Relaxed structures: In0.5625Ga0.4375As/In0.4375Al0.5625As0.1875P0.8125 on InP(001)

Each layer is strained to the substrate's lattice, and an alloy is one quasirandom cell.

Bulk In0.4375Al0.5625As0.1875P0.8125, strained in its (001) plane (9 Al, 3 As, 7 In and 13 P atoms), relaxed in r2SCAN+rVV10:
32
Lattice="8.3226 0 0 0 8.3226 0 0 0 10.8979" pbc="T T T"
In 4.188 4.221 0.725
In 8.292 4.222 0.719
Al 4.231 8.282 0.684
In 8.253 8.274 0.691
As 2.187 8.209 2.046
P 6.127 8.307 2.142
P 6.242 4.168 2.249
P 2.077 4.269 2.162
Al 6.211 6.264 3.435
In 2.112 2.081 3.493
Al 6.209 2.051 3.451
Al 2.109 6.23 3.486
P 8.302 6.346 4.645
P 8.201 1.979 4.779
P 4.184 6.234 4.756
P 4.285 2.084 4.889
Al 4.233 4.205 6.084
In 8.26 4.208 6.085
Al 4.227 8.276 6.068
Al 8.253 8.276 6.053
As 2.078 8.224 7.339
P 6.242 8.207 7.38
As 2.192 4.254 7.464
P 6.13 4.269 7.496
In 6.208 2.05 8.793
Al 6.215 6.268 8.791
In 2.115 2.038 8.866
Al 2.111 6.281 8.857
P 8.297 6.241 10.028
P 4.195 6.355 10.14
P 8.302 2.093 10.229
P 4.186 1.985 10.342

A superlattice of the two layers (13 Al, 28 As, 11 Ga, 24 In and 20 P atoms), relaxed in r2SCAN:
96
Lattice="8.3226 0 0 0 8.3226 0 0 0 34.0738" pbc="T T T"
In 8.273 4.185 0.722
Ga 4.211 4.19 0.765
In 4.198 8.292 0.809
In 8.276 8.287 0.796
As 2.164 4.234 2.143
As 6.159 4.176 2.278
As 2.072 8.234 2.324
As 6.241 8.317 2.443
In 2.09 2.135 3.718
Ga 6.226 2.14 3.712
Ga 2.093 6.174 3.658
Ga 6.227 6.19 3.714
As 0.007 6.138 5.042
As 4.15 6.149 5.062
As 4.269 2.177 5.182
As 8.211 2.184 5.16
Ga 4.193 4.203 6.565
Ga 8.288 4.201 6.559
In 4.193 8.286 6.586
In 8.282 8.285 6.586
As 2.08 4.169 7.874
As 6.241 4.27 7.989
As 2.086 0.01 8.096
As 6.227 8.218 8.209
In 6.227 2.149 9.567
In 2.103 2.16 9.561
In 2.101 6.18 9.557
Ga 6.231 6.176 9.56
As 8.22 6.199 10.985
As 0.008 2.11 11.104
As 4.272 6.122 11.058
As 4.163 2.209 11.179
Ga 4.204 4.205 12.612
In 4.202 8.29 12.556
In 8.282 8.279 12.569
In 8.297 4.196 12.654
As 2.204 4.278 14.056
As 2.087 8.209 14.079
As 6.236 0.009 14.194
As 6.132 4.161 14.151
In 2.125 2.082 15.51
Ga 6.2 2.094 15.548
Ga 2.132 6.245 15.536
Ga 6.209 6.236 15.514
As 8.312 6.21 16.821
As 8.232 2.117 16.918
As 4.192 6.328 16.948
As 4.256 2.002 17.046
Al 4.246 8.298 18.431
In 8.245 8.294 18.404
In 4.196 4.195 18.498
In 8.286 4.197 18.495
As 2.184 8.227 19.772
P 2.079 4.252 19.925
P 6.136 8.313 19.895
P 6.242 4.16 20.03
Al 6.211 2.046 21.225
Al 2.11 6.237 21.22
Al 6.213 6.266 21.193
In 2.112 2.073 21.264
P 8.308 6.35 22.396
P 8.202 1.975 22.549
P 4.18 6.237 22.507
P 4.285 2.081 22.657
Al 4.23 4.208 23.845
In 8.263 4.213 23.843
Al 4.225 8.272 23.828
Al 8.254 8.272 23.813
As 2.077 8.221 25.098
P 6.241 8.204 25.135
As 2.192 4.254 25.232
P 6.13 4.27 25.257
Al 6.213 6.272 26.55
In 2.112 2.03 26.631
In 6.207 2.044 26.555
Al 2.109 6.285 26.62
P 8.293 6.253 27.79
P 4.195 6.365 27.898
P 8.298 2.079 27.999
P 4.185 1.973 28.107
In 4.188 4.223 29.361
In 8.286 4.225 29.361
Al 4.229 8.275 29.364
In 8.248 8.268 29.382
As 2.191 8.196 30.742
P 2.077 4.279 30.785
P 6.116 8.302 30.842
P 6.235 4.172 30.883
In 2.112 2.11 32.128
Al 6.2 2.08 32.113
Al 6.205 6.234 32.113
Al 2.11 6.196 32.163
P 8.298 6.261 33.309
P 8.206 2.052 33.4
P 4.184 6.144 33.439
P 4.269 2.174 33.531
